Relaxed structures: I41/amd TiO2(101) on Cmcm Gd3NbO7(100)

4 cells of TiO2(101) on 1 of Gd3NbO7(100), with [010] along [001]; the film is strained by +2.9% and −0.8% in the plane and −0.9% along its normal. The learned potential PET-MAD placed the film on the substrate, for up to three pairs of terminations. DFT then relaxed up to 6 Å on each side of the interface, with the rest of the substrate held and the rest of the film rigid, and the same atoms of each slab alone.

The interface (30 Gd, 10 Nb, 166 O and 48 Ti atoms), relaxed in r2SCAN+rVV10:
254
Lattice="7.5122 0 0 0 10.5427 0 0 0 53.76" pbc="T T F"
O 7.463 9.856 7.143
Gd 6.602 8.081 7.381
Gd 1.891 3.354 7.481
O 3.684 4.6 7.466
O 7.458 4.152 7.628
O 0.633 6.842 8.225
O 1.923 1.734 8.789
O 5.418 8.884 8.91
O 5.644 6.01 8.97
Gd 0.153 0.171 9.101
Nb 0.011 5.308 9.138
Nb 3.892 5.193 9.236
O 5.669 1.207 9.331
O 1.929 4.581 9.313
O 1.945 9.504 9.488
Gd 3.875 10.472 9.485
O 3.493 6.618 10.448
O 4.106 3.902 10.533
O 7.315 3.943 10.598
O 0.08 6.518 10.81
Gd 5.645 7.71 10.812
Gd 1.867 2.825 10.851
Gd 1.73 8.036 11.019
Gd 5.763 2.407 11.093
O 3.476 1.3 11.347
O 7.185 9.268 11.347
O 0.343 1.33 11.382
O 4.107 9.238 11.406
Nb 0 0 12.816
Nb 3.756 0 12.816
O 5.634 0.698 12.816
O 5.634 3.838 12.816
O 1.878 3.906 12.816
Gd 0 5.271 12.816
Gd 3.756 5.271 12.816
O 5.634 6.637 12.816
O 1.878 6.705 12.816
O 1.878 9.845 12.816
O 0.239 1.304 14.275
O 3.517 1.304 14.275
O 3.995 9.238 14.275
O 7.274 9.238 14.275
Gd 5.634 2.444 14.54
Gd 1.878 8.098 14.54
Gd 1.878 2.827 14.806
Gd 5.634 7.716 14.806
O 3.995 3.967 15.071
O 7.274 3.967 15.071
O 0.239 6.576 15.071
O 3.517 6.576 15.071
Gd 0 0 16.531
Gd 3.756 0 16.531
O 1.878 1.433 16.531
O 5.634 1.366 16.531
O 1.878 4.574 16.531
Nb 0 5.271 16.531
Nb 3.756 5.271 16.531
O 5.634 5.969 16.531
O 5.634 9.11 16.531
O 1.878 9.177 16.531
O 3.995 3.967 17.99
O 7.274 3.967 17.99
O 0.239 6.576 17.99
O 3.517 6.576 17.99
Gd 1.878 2.827 18.255
Gd 5.634 7.716 18.255
Gd 5.634 2.444 18.521
Gd 1.878 8.098 18.521
O 0.239 1.304 18.786
O 3.517 1.304 18.786
O 3.995 9.238 18.786
O 7.274 9.238 18.786
Gd 7.499 5.221 20.008
Nb 3.74 0.031 20.25
Nb 7.485 0.047 20.247
O 1.76 3.845 20.227
O 5.684 3.831 20.25
Gd 3.695 5.252 20.163
O 1.893 9.824 20.234
O 5.643 0.724 20.257
O 5.647 6.621 20.25
O 1.829 6.67 20.261
O 0.416 1.215 21.721
O 3.435 1.319 21.678
O 7.273 9.216 21.71
O 4.099 9.254 21.69
Gd 1.965 8.163 21.98
O 3.661 4.168 22.126
Gd 5.426 2.679 22.179
Gd 5.665 7.711 22.232
Gd 1.837 2.82 22.397
O 3.561 6.683 22.578
O 7.261 3.953 22.737
O 0.404 6.721 22.877
O 5.74 1.064 23.503
Gd 7.506 10.416 23.707
Nb 3.8 5.233 23.832
O 5.645 6.053 23.841
O 1.937 9.309 23.807
Gd 3.853 10.494 23.802
Nb 0.091 5.316 23.994
O 1.895 4.581 24.164
O 5.729 8.925 24.185
O 2.319 1.614 24.263
O 4.701 3.633 24.28
O 3.659 5.807 25.722
Gd 5.418 7.431 25.707
Gd 3.464 2.663 25.848
O 7.223 5.705 25.837
O 4.574 0.57 25.96
O 3.608 7.96 27.049
O 1.552 2.504 27.096
O 5.415 2.683 27.064
O 7.092 7.906 27.06
O 7.181 0.3 27.532
Ti 5.297 0.808 27.571
Ti 3.441 6.157 27.695
O 1.605 5.626 27.849
Ti 7.272 6.077 27.775
O 5.328 5.75 27.855
Ti 1.456 0.866 28.014
O 3.301 0.501 28.087
O 3.447 4.076 28.167
O 1.502 9.432 28.43
O 5.285 9.519 28.428
O 7.22 4.225 28.48
Ti 7.141 9.024 28.549
Ti 5.338 3.742 28.572
Ti 1.552 3.765 28.59
Ti 3.396 9.085 28.584
O 3.355 7.163 29.331
O 7.261 7.171 29.346
O 5.367 1.92 29.351
O 1.269 1.894 29.453
O 1.67 4.061 30.472
O 5.224 4.095 30.489
O 3.411 9.337 30.497
O 7.155 9.356 30.486
Ti 5.29 2.222 31.204
Ti 3.415 7.497 31.232
Ti 7.176 7.514 31.238
Ti 1.529 2.222 31.337
O 3.394 1.811 31.375
O 1.533 7.092 31.442
O 5.3 7.095 31.381
O 7.156 1.84 31.511
O 1.529 0.33 31.91
O 5.277 0.325 31.891
O 3.413 5.624 31.932
O 7.178 5.578 31.867
Ti 1.53 5.203 32.071
Ti 5.286 5.203 32.071
Ti 3.408 10.474 32.071
Ti 7.164 10.474 32.071
O 1.531 3.348 32.818
O 5.287 3.348 32.818
O 3.409 8.619 32.818
O 7.165 8.619 32.818
O 3.409 0.252 33.969
O 7.165 0.252 33.969
O 1.53 5.523 33.969
O 5.287 5.523 33.969
Ti 1.53 3.668 34.716
Ti 5.286 3.668 34.716
Ti 3.408 8.939 34.716
Ti 7.164 8.939 34.716
O 3.408 3.268 34.888
O 7.165 3.268 34.888
O 1.53 8.54 34.888
O 5.286 8.54 34.888
O 1.53 1.772 35.387
O 5.286 1.772 35.387
O 3.408 7.044 35.387
O 7.164 7.044 35.387
Ti 3.408 1.372 35.558
Ti 7.164 1.372 35.558
Ti 1.53 6.643 35.558
Ti 5.286 6.643 35.558
O 1.531 4.788 36.305
O 5.287 4.788 36.305
O 3.409 10.059 36.305
O 7.165 10.059 36.305
O 3.409 1.692 37.456
O 7.165 1.692 37.456
O 1.53 6.963 37.456
O 5.287 6.963 37.456
Ti 1.53 5.108 38.203
Ti 5.286 5.108 38.203
Ti 3.408 10.38 38.203
Ti 7.164 10.38 38.203
O 3.408 4.708 38.375
O 7.165 4.708 38.375
O 1.53 9.98 38.375
O 5.286 9.98 38.375
O 1.53 3.213 38.874
O 5.286 3.213 38.874
O 3.408 8.484 38.874
O 7.164 8.484 38.874
Ti 3.408 2.812 39.045
Ti 7.164 2.812 39.045
Ti 1.53 8.083 39.045
Ti 5.286 8.083 39.045
O 3.409 0.957 39.792
O 7.165 0.957 39.792
O 1.531 6.228 39.792
O 5.287 6.228 39.792
O 3.409 3.132 40.943
O 7.165 3.132 40.943
O 1.53 8.404 40.943
O 5.287 8.404 40.943
Ti 3.408 1.277 41.69
Ti 7.164 1.277 41.69
Ti 1.53 6.548 41.69
Ti 5.286 6.548 41.69
O 1.53 0.877 41.862
O 5.286 0.877 41.862
O 3.408 6.149 41.862
O 7.165 6.149 41.862
O 1.531 4.65 42.314
O 5.287 4.65 42.314
O 3.409 9.921 42.314
O 7.165 9.921 42.314
Ti 3.412 4.213 42.471
Ti 7.168 4.213 42.471
Ti 1.534 9.485 42.471
Ti 5.29 9.485 42.471
O 3.407 2.447 43.289
O 7.163 2.447 43.289
O 1.529 7.719 43.289
O 5.285 7.719 43.289
O 3.408 4.684 44.359
O 7.164 4.684 44.359
O 1.53 9.955 44.359
O 5.286 9.955 44.359
Ti 3.401 2.822 45.323
Ti 7.157 2.822 45.323
Ti 1.523 8.093 45.323
Ti 5.279 8.093 45.323
O 1.529 2.401 45.367
O 5.285 2.401 45.367
O 3.407 7.672 45.367
O 7.163 7.672 45.367
Ti 1.528 0.386 45.849
Ti 5.284 0.386 45.849
Ti 3.405 5.658 45.849
Ti 7.162 5.658 45.849
O 3.406 0.926 46.062
O 7.163 0.926 46.062
O 1.528 6.198 46.062
O 5.285 6.198 46.062
O 3.404 4.051 46.716
O 7.16 4.051 46.716
O 1.526 9.322 46.716
O 5.282 9.322 46.716

The strained slab of I41/amd TiO2(101) alone (96 O and 48 Ti atoms), relaxed in r2SCAN+rVV10:
144
Lattice="7.5122 0 0 0 10.5427 0 0 0 33.6" pbc="T T F"
O 1.544 2.477 6.962
O 5.3 2.477 6.962
O 3.422 7.748 6.962
O 7.178 7.748 6.962
O 3.422 0.321 7.622
O 7.178 0.321 7.622
O 1.544 5.592 7.622
O 5.3 5.592 7.622
Ti 1.544 0.873 7.811
Ti 5.3 0.873 7.811
Ti 3.422 6.144 7.811
Ti 7.178 6.144 7.811
O 3.422 4.124 8.305
O 7.178 4.125 8.306
O 1.544 9.396 8.306
O 5.3 9.396 8.306
Ti 1.544 3.71 8.362
Ti 5.3 3.71 8.362
Ti 3.422 8.982 8.363
Ti 7.178 8.982 8.362
O 1.544 1.829 9.314
O 5.3 1.829 9.315
O 3.422 7.1 9.314
O 7.178 7.1 9.314
O 1.544 4.073 10.386
O 5.3 4.073 10.386
O 3.422 9.345 10.386
O 7.178 9.345 10.386
Ti 1.544 2.314 11.202
Ti 5.3 2.314 11.202
Ti 3.422 7.585 11.202
Ti 7.178 7.585 11.202
O 3.422 1.871 11.357
O 7.179 1.871 11.357
O 1.544 7.142 11.357
O 5.301 7.142 11.357
O 1.544 0.363 11.834
O 5.301 0.363 11.834
O 3.423 5.634 11.834
O 7.179 5.634 11.834
Ti 1.545 5.25 11.988
Ti 5.301 5.25 11.988
Ti 3.423 10.522 11.988
Ti 7.179 10.522 11.988
O 1.545 3.395 12.735
O 5.301 3.395 12.735
O 3.423 8.667 12.735
O 7.179 8.667 12.735
O 3.423 0.299 13.887
O 7.179 0.299 13.887
O 1.545 5.571 13.887
O 5.301 5.571 13.887
Ti 1.545 3.715 14.633
Ti 5.301 3.715 14.633
Ti 3.423 8.987 14.633
Ti 7.179 8.987 14.633
O 3.423 3.315 14.805
O 7.179 3.315 14.805
O 1.545 8.587 14.805
O 5.301 8.587 14.805
O 1.545 1.82 15.305
O 5.301 1.82 15.305
O 3.423 7.091 15.305
O 7.179 7.091 15.305
Ti 3.423 1.419 15.476
Ti 7.179 1.419 15.476
Ti 1.545 6.691 15.476
Ti 5.301 6.691 15.476
O 1.545 4.835 16.222
O 5.301 4.835 16.222
O 3.423 10.107 16.222
O 7.179 10.107 16.222
O 3.423 1.74 17.374
O 7.179 1.74 17.374
O 1.545 7.011 17.374
O 5.301 7.011 17.374
Ti 1.545 5.155 18.121
Ti 5.301 5.155 18.121
Ti 3.423 10.427 18.121
Ti 7.179 10.427 18.121
O 3.423 4.756 18.292
O 7.179 4.756 18.292
O 1.545 10.027 18.292
O 5.301 10.027 18.292
O 1.545 3.26 18.792
O 5.301 3.26 18.792
O 3.423 8.531 18.792
O 7.179 8.531 18.792
Ti 3.423 2.859 18.963
Ti 7.179 2.859 18.963
Ti 1.545 8.131 18.963
Ti 5.301 8.131 18.963
O 3.423 1.004 19.71
O 7.179 1.004 19.71
O 1.545 6.276 19.71
O 5.301 6.276 19.71
O 3.423 3.18 20.861
O 7.179 3.18 20.861
O 1.545 8.451 20.861
O 5.301 8.451 20.861
Ti 3.423 1.324 21.608
Ti 7.179 1.324 21.608
Ti 1.545 6.596 21.608
Ti 5.301 6.596 21.608
O 1.545 0.924 21.779
O 5.301 0.924 21.779
O 3.423 6.196 21.779
O 7.179 6.196 21.779
O 1.546 4.697 22.232
O 5.302 4.697 22.232
O 3.424 9.968 22.232
O 7.18 9.968 22.232
Ti 3.427 4.261 22.389
Ti 7.183 4.261 22.389
Ti 1.549 9.532 22.389
Ti 5.305 9.532 22.389
O 3.422 2.495 23.207
O 7.178 2.495 23.207
O 1.544 7.766 23.207
O 5.3 7.766 23.207
O 3.422 4.731 24.277
O 7.178 4.731 24.277
O 1.544 10.003 24.277
O 5.3 10.003 24.277
Ti 3.416 2.869 25.241
Ti 7.172 2.869 25.241
Ti 1.538 8.14 25.241
Ti 5.294 8.14 25.241
O 1.543 2.448 25.285
O 5.3 2.448 25.285
O 3.421 7.719 25.285
O 7.178 7.719 25.285
Ti 1.542 0.434 25.767
Ti 5.298 0.434 25.767
Ti 3.42 5.705 25.767
Ti 7.176 5.705 25.767
O 3.421 0.974 25.98
O 7.177 0.974 25.98
O 1.543 6.245 25.98
O 5.299 6.245 25.98
O 3.419 4.098 26.634
O 7.175 4.098 26.634
O 1.541 9.37 26.634
O 5.297 9.37 26.634

The interface (30 Gd, 10 Nb, 166 O and 48 Ti atoms), relaxed in r2SCAN+rVV10:
254
Lattice="7.5122 0 0 0 10.5427 0 0 0 53.76" pbc="T T F"
Gd 1.883 7.858 7.251
Gd 1.874 3.069 7.355
O 3.886 3.815 7.538
O 7.38 3.822 7.533
O 0.397 6.562 7.594
O 3.361 6.551 7.583
O 1.871 1.453 8.64
Nb 3.816 5.159 8.848
Nb 7.456 5.162 8.851
O 1.882 9.184 8.87
O 5.632 9.16 8.856
O 1.878 4.507 8.999
O 5.635 5.748 8.994
O 5.635 1.259 9.147
Gd 3.902 10.514 9.291
Gd 7.367 10.515 9.291
O 0.206 6.558 10.401
O 3.548 6.56 10.397
O 7.34 3.948 10.46
O 3.928 3.95 10.463
Gd 5.634 7.624 10.467
Gd 1.879 2.866 10.665
Gd 5.634 2.575 10.861
Gd 1.879 7.939 10.885
O 0.304 1.277 11.146
O 3.45 1.277 11.145
O 4.032 9.232 11.158
O 7.236 9.232 11.157
Nb 0 0 12.617
Nb 3.756 0 12.617
O 5.634 0.698 12.617
O 5.634 3.838 12.617
O 1.878 3.906 12.617
Gd 0 5.271 12.617
Gd 3.756 5.271 12.617
O 5.634 6.637 12.617
O 1.878 6.705 12.617
O 1.878 9.845 12.617
O 0.239 1.304 14.076
O 3.517 1.304 14.076
O 3.995 9.238 14.076
O 7.274 9.238 14.076
Gd 5.634 2.444 14.341
Gd 1.878 8.098 14.341
Gd 1.878 2.827 14.607
Gd 5.634 7.716 14.607
O 3.995 3.967 14.872
O 7.274 3.967 14.872
O 0.239 6.576 14.872
O 3.517 6.576 14.872
Gd 0 0 16.332
Gd 3.756 0 16.332
O 1.878 1.433 16.332
O 5.634 1.366 16.332
O 1.878 4.574 16.332
Nb 0 5.271 16.332
Nb 3.756 5.271 16.332
O 5.634 5.969 16.332
O 5.634 9.11 16.332
O 1.878 9.177 16.332
O 3.995 3.967 17.791
O 7.274 3.967 17.791
O 0.239 6.576 17.791
O 3.517 6.576 17.791
Gd 1.878 2.827 18.056
Gd 5.634 7.716 18.056
Gd 5.634 2.444 18.322
Gd 1.878 8.098 18.322
O 0.239 1.304 18.587
O 3.517 1.304 18.587
O 3.995 9.238 18.587
O 7.274 9.238 18.587
O 5.634 0.601 19.948
Gd 0.02 5.192 19.896
Gd 3.736 5.193 19.898
Nb 3.773 0.032 20.031
Nb 7.495 0.032 20.031
O 1.878 3.804 19.999
O 1.877 6.649 20.04
O 5.635 6.592 20.032
O 5.634 3.725 20.11
O 1.878 9.884 20.071
O 4.028 9.268 21.505
O 7.24 9.268 21.505
O 0.137 1.35 21.571
O 3.619 1.349 21.571
Gd 1.878 8.081 21.78
O 3.765 4.229 21.944
O 7.504 4.232 21.944
Gd 5.634 7.694 22.025
Gd 5.635 2.776 22.146
Gd 1.878 2.816 22.196
O 0.222 6.729 22.49
O 3.534 6.726 22.484
Gd 0.098 10.52 23.482
Gd 3.66 10.519 23.482
Nb 0.04 5.208 23.639
Nb 3.717 5.207 23.639
O 1.879 9.195 23.638
O 5.634 5.914 23.674
O 1.878 1.321 23.827
O 1.878 4.728 23.914
O 5.631 8.892 23.949
O 5.635 1.073 24.11
O 4.343 3.499 24.145
O 6.926 3.499 24.144
Gd 5.634 7.376 25.422
Gd 5.635 2.636 25.627
O 3.789 6.037 25.629
O 7.479 6.037 25.629
O 3.883 3.636 26.902
O 7.386 3.636 26.902
O 1.879 8.972 26.941
O 5.635 8.961 27.024
Ti 0.041 5.443 27.371
Ti 3.716 5.443 27.37
O 3.773 0.604 27.506
O 7.497 0.603 27.505
O 5.634 5.979 27.6
Ti 1.879 0.056 27.727
O 1.878 5.882 27.68
Ti 5.635 0.06 27.851
O 5.635 2.063 28.166
O 1.879 2.087 28.308
O 3.761 7.363 28.32
O 7.508 7.363 28.321
Ti 1.881 7.766 28.4
Ti 0.036 2.568 28.461
Ti 3.721 2.568 28.461
Ti 5.637 7.713 28.577
O 0.035 4.345 29.227
O 3.722 4.345 29.227
O 1.879 9.707 29.277
O 5.636 9.693 29.367
O 3.826 2.152 30.374
O 7.443 2.152 30.374
O 1.879 7.494 30.385
O 5.634 7.472 30.424
Ti 0 4.03 31.091
Ti 3.757 4.03 31.091
Ti 1.878 9.269 31.186
O 1.879 4.437 31.319
O 5.635 4.457 31.293
Ti 5.634 9.323 31.266
O 0.006 9.692 31.347
O 3.751 9.692 31.347
O 1.879 0.668 31.799
O 0 5.937 31.797
O 3.757 5.937 31.797
O 5.635 0.63 31.866
Ti 0 1.054 31.979
Ti 3.756 1.054 31.979
Ti 1.878 6.326 31.979
Ti 5.634 6.326 31.979
O 0.001 2.909 32.726
O 3.757 2.909 32.726
O 1.879 8.181 32.726
O 5.635 8.181 32.726
O 0.001 0.734 33.877
O 3.757 0.734 33.877
O 1.879 6.005 33.877
O 5.635 6.005 33.877
Ti 0 2.589 34.624
Ti 3.756 2.589 34.624
Ti 1.878 7.861 34.624
Ti 5.635 7.861 34.624
O 1.879 2.989 34.796
O 5.635 2.989 34.796
O 0 8.261 34.796
O 3.757 8.261 34.796
O 0 4.485 35.295
O 3.756 4.485 35.295
O 1.878 9.756 35.295
O 5.635 9.756 35.295
Ti 1.878 4.886 35.466
Ti 5.634 4.886 35.466
Ti 0 10.157 35.466
Ti 3.756 10.157 35.466
O 0.001 1.469 36.213
O 3.757 1.469 36.213
O 1.879 6.741 36.213
O 5.635 6.741 36.213
O 1.879 4.565 37.364
O 5.635 4.565 37.364
O 0.001 9.837 37.364
O 3.757 9.837 37.364
Ti 0 1.149 38.111
Ti 3.756 1.149 38.111
Ti 1.878 6.42 38.111
Ti 5.635 6.42 38.111
O 1.879 1.549 38.283
O 5.635 1.549 38.283
O 0 6.82 38.283
O 3.757 6.82 38.283
O 0 3.045 38.782
O 3.756 3.045 38.782
O 1.878 8.316 38.782
O 5.635 8.316 38.782
Ti 1.878 3.445 38.953
Ti 5.634 3.445 38.953
Ti 0 8.717 38.953
Ti 3.756 8.717 38.953
O 0.001 0.029 39.7
O 3.757 0.029 39.7
O 1.879 5.3 39.7
O 5.635 5.3 39.7
O 1.879 3.125 40.851
O 5.635 3.125 40.851
O 0.001 8.396 40.851
O 3.757 8.396 40.851
Ti 1.878 4.98 41.598
Ti 5.635 4.98 41.598
Ti 0 10.252 41.598
Ti 3.756 10.252 41.598
O 1.879 0.109 41.77
O 5.635 0.109 41.77
O 0 5.38 41.77
O 3.757 5.38 41.77
O 0.001 1.608 42.222
O 3.757 1.608 42.222
O 1.879 6.879 42.222
O 5.635 6.879 42.222
Ti 1.882 2.044 42.38
Ti 5.638 2.044 42.38
Ti 0.004 7.316 42.38
Ti 3.76 7.316 42.38
O 1.877 3.81 43.197
O 5.634 3.81 43.197
O -0.001 9.082 43.197
O 3.756 9.082 43.197
O 1.878 1.573 44.267
O 5.634 1.573 44.267
O 0 6.845 44.267
O 3.756 6.845 44.267
Ti 1.871 3.436 45.232
Ti 5.627 3.436 45.232
Ti 3.749 8.707 45.232
Ti 7.505 8.707 45.232
O 3.755 3.857 45.275
O 7.511 3.857 45.275
O 1.877 9.128 45.275
O 5.633 9.128 45.275
Ti 1.876 0.6 45.758
Ti 5.632 0.6 45.758
Ti 3.754 5.871 45.758
Ti 7.51 5.871 45.758
O 3.755 0.06 45.97
O 7.511 0.06 45.97
O 1.877 5.331 45.97
O 5.633 5.331 45.97
O 1.874 2.206 46.624
O 5.63 2.206 46.624
O 3.752 7.478 46.624
O 7.508 7.478 46.624

The interface (30 Gd, 10 Nb, 166 O and 48 Ti atoms), relaxed in r2SCAN+rVV10:
254
Lattice="7.5122 0 0 0 10.5427 0 0 0 53.76" pbc="T T F"
Gd 1.875 3.152 7.257
Gd 5.632 7.391 7.258
O 3.874 3.9 7.461
O 7.394 3.902 7.46
O 0.123 6.66 7.48
O 3.631 6.656 7.477
O 1.874 1.576 8.579
O 5.633 8.964 8.58
Nb 0.005 5.275 8.764
Nb 3.759 5.271 8.762
O 1.88 4.631 8.913
O 5.636 5.907 8.909
O 5.634 1.145 9.104
O 1.879 9.396 9.107
Gd 3.755 0.001 9.235
Gd 0 10.541 9.235
O 3.944 3.967 10.361
O 7.324 3.966 10.359
O 0.185 6.569 10.37
O 3.57 6.57 10.368
Gd 1.878 2.901 10.594
Gd 5.634 7.641 10.595
Gd 5.635 2.582 10.748
Gd 1.879 7.958 10.75
O 0.342 1.282 11.088
O 3.411 1.282 11.088
O 4.099 9.261 11.089
O 7.168 9.26 11.09
Nb 0 0 12.554
Nb 3.756 0 12.554
O 5.634 0.698 12.554
O 5.634 3.838 12.554
O 1.878 3.906 12.554
Gd 0 5.271 12.554
Gd 3.756 5.271 12.554
O 5.634 6.637 12.554
O 1.878 6.705 12.554
O 1.878 9.845 12.554
O 0.239 1.304 14.014
O 3.517 1.304 14.014
O 3.995 9.238 14.014
O 7.274 9.238 14.014
Gd 5.634 2.444 14.279
Gd 1.878 8.098 14.279
Gd 1.878 2.827 14.544
Gd 5.634 7.716 14.544
O 3.995 3.967 14.809
O 7.274 3.967 14.809
O 0.239 6.576 14.809
O 3.517 6.576 14.809
Gd 0 0 16.269
Gd 3.756 0 16.269
O 1.878 1.433 16.269
O 5.634 1.366 16.269
O 1.878 4.574 16.269
Nb 0 5.271 16.269
Nb 3.756 5.271 16.269
O 5.634 5.969 16.269
O 5.634 9.11 16.269
O 1.878 9.177 16.269
O 3.995 3.967 17.729
O 7.274 3.967 17.729
O 0.239 6.576 17.729
O 3.517 6.576 17.729
Gd 1.878 2.827 17.994
Gd 5.634 7.716 17.994
Gd 5.634 2.444 18.259
Gd 1.878 8.098 18.259
O 0.239 1.304 18.524
O 3.517 1.304 18.524
O 3.995 9.238 18.524
O 7.274 9.238 18.524
Gd 3.759 5.29 19.937
Gd 7.511 5.292 19.932
Nb 0.006 0.001 19.966
Nb 3.756 0.002 19.966
O 5.635 0.713 20
O 1.877 3.9 19.98
O 5.636 3.877 19.959
O 1.879 6.715 19.954
O 5.635 6.702 19.986
O 1.879 9.799 20.021
O 0.317 1.271 21.436
O 3.437 1.271 21.435
O 4.074 9.245 21.465
O 7.192 9.246 21.464
Gd 5.635 2.541 21.777
Gd 1.881 8.016 21.802
Gd 1.877 2.875 21.992
O 0.137 6.455 22.002
O 3.622 6.456 22.002
Gd 5.634 7.701 22.004
O 3.95 3.936 22.297
O 7.318 3.932 22.305
Gd 3.768 0.006 23.414
Gd 7.497 0.005 23.414
O 5.632 1.245 23.516
O 1.877 9.41 23.453
O 1.879 4.614 23.722
Nb 0.061 5.415 23.666
Nb 3.698 5.415 23.668
O 1.88 1.58 23.895
O 5.636 5.658 23.917
O 5.635 9.049 24.008
O 0.217 7.035 24.475
O 3.538 7.035 24.476
Gd 1.88 3.055 25.447
Gd 5.636 7.428 25.456
O 0.03 4.354 25.621
O 3.729 4.353 25.62
O 1.88 1.322 26.937
O 5.637 1.326 26.939
O 4 6.635 26.959
O 7.272 6.635 26.96
Ti 3.796 4.838 27.413
Ti 7.477 4.838 27.413
O 0.013 9.688 27.485
O 3.747 9.687 27.484
O 1.88 4.294 27.58
O 5.636 4.383 27.736
Ti 1.88 10.193 27.749
Ti 5.636 10.253 27.757
O 5.636 8.256 28.167
O 0.017 2.897 28.301
O 3.744 2.898 28.301
O 1.88 8.216 28.279
Ti 5.635 2.519 28.408
Ti 0.013 7.742 28.45
Ti 3.747 7.742 28.45
Ti 1.879 2.515 28.548
O 0.133 5.93 29.225
O 3.628 5.929 29.225
O 1.88 0.573 29.288
O 5.635 0.583 29.294
O 1.88 2.784 30.397
O 5.636 2.783 30.378
O 3.824 8.119 30.358
O 7.448 8.119 30.358
Ti 0.008 6.231 31.076
Ti 3.753 6.231 31.076
Ti 1.88 0.953 31.217
Ti 5.636 0.993 31.197
O 0.006 0.577 31.322
O 3.754 0.577 31.323
O 5.636 5.809 31.25
O 1.88 5.83 31.352
O 0.003 4.326 31.776
O 3.758 4.326 31.776
O 1.88 9.609 31.793
O 5.636 9.638 31.831
Ti 1.88 3.942 31.961
Ti 5.636 3.942 31.961
Ti 0.002 9.214 31.961
Ti 3.758 9.214 31.961
O 1.88 2.087 32.708
O 5.636 2.087 32.708
O 0.002 7.359 32.708
O 3.758 7.359 32.708
O 1.88 4.263 33.859
O 5.636 4.263 33.859
O 0.002 9.534 33.859
O 3.758 9.534 33.859
Ti 1.88 2.407 34.606
Ti 5.636 2.407 34.606
Ti 0.002 7.679 34.606
Ti 3.758 7.679 34.606
O 0.002 2.007 34.778
O 3.758 2.007 34.778
O 1.88 7.279 34.778
O 5.636 7.279 34.778
O 1.88 0.512 35.277
O 5.636 0.512 35.277
O 0.002 5.783 35.277
O 3.758 5.783 35.277
Ti 0.002 0.111 35.448
Ti 3.758 0.111 35.448
Ti 1.88 5.383 35.448
Ti 5.636 5.383 35.448
O 1.88 3.527 36.195
O 5.636 3.527 36.195
O 0.002 8.799 36.195
O 3.758 8.799 36.195
O 0.002 0.431 37.346
O 3.758 0.431 37.346
O 1.88 5.703 37.346
O 5.636 5.703 37.346
Ti 1.88 3.848 38.093
Ti 5.636 3.848 38.093
Ti 0.002 9.119 38.093
Ti 3.758 9.119 38.093
O 0.002 3.448 38.265
O 3.758 3.448 38.265
O 1.88 8.719 38.265
O 5.636 8.719 38.265
O 1.88 1.952 38.764
O 5.636 1.952 38.764
O 0.002 7.223 38.764
O 3.758 7.223 38.764
Ti 0.002 1.551 38.935
Ti 3.758 1.551 38.935
Ti 1.88 6.823 38.935
Ti 5.636 6.823 38.935
O 1.88 4.968 39.682
O 5.636 4.968 39.682
O 0.002 10.239 39.682
O 3.758 10.239 39.682
O 0.002 1.872 40.834
O 3.758 1.872 40.834
O 1.88 7.143 40.834
O 5.636 7.143 40.834
Ti 0.002 0.016 41.58
Ti 3.758 0.016 41.58
Ti 1.88 5.288 41.58
Ti 5.636 5.288 41.58
O 0.002 4.888 41.752
O 3.758 4.888 41.752
O 1.88 10.159 41.752
O 5.636 10.159 41.752
O 1.881 3.389 42.204
O 5.637 3.389 42.204
O 0.003 8.66 42.204
O 3.759 8.66 42.204
Ti 0.006 2.953 42.362
Ti 3.762 2.953 42.362
Ti 1.884 8.224 42.362
Ti 5.64 8.224 42.362
O 0.001 1.187 43.179
O 3.757 1.187 43.179
O 1.879 6.458 43.179
O 5.635 6.458 43.179
O 0.001 3.423 44.25
O 3.757 3.423 44.25
O 1.879 8.695 44.25
O 5.635 8.695 44.25
Ti 3.751 1.561 45.214
Ti 7.507 1.561 45.214
Ti 1.873 6.832 45.214
Ti 5.629 6.832 45.214
O 1.878 1.14 45.257
O 5.634 1.14 45.257
O 0 6.411 45.257
O 3.756 6.411 45.257
Ti 3.755 4.397 45.74
Ti 7.511 4.397 45.74
Ti 1.877 9.668 45.74
Ti 5.633 9.668 45.74
O 1.878 4.937 45.952
O 5.634 4.937 45.952
O 0 10.208 45.952
O 3.756 10.208 45.952
O 3.754 2.791 46.606
O 7.51 2.791 46.606
O 1.875 8.062 46.606
O 5.632 8.062 46.606
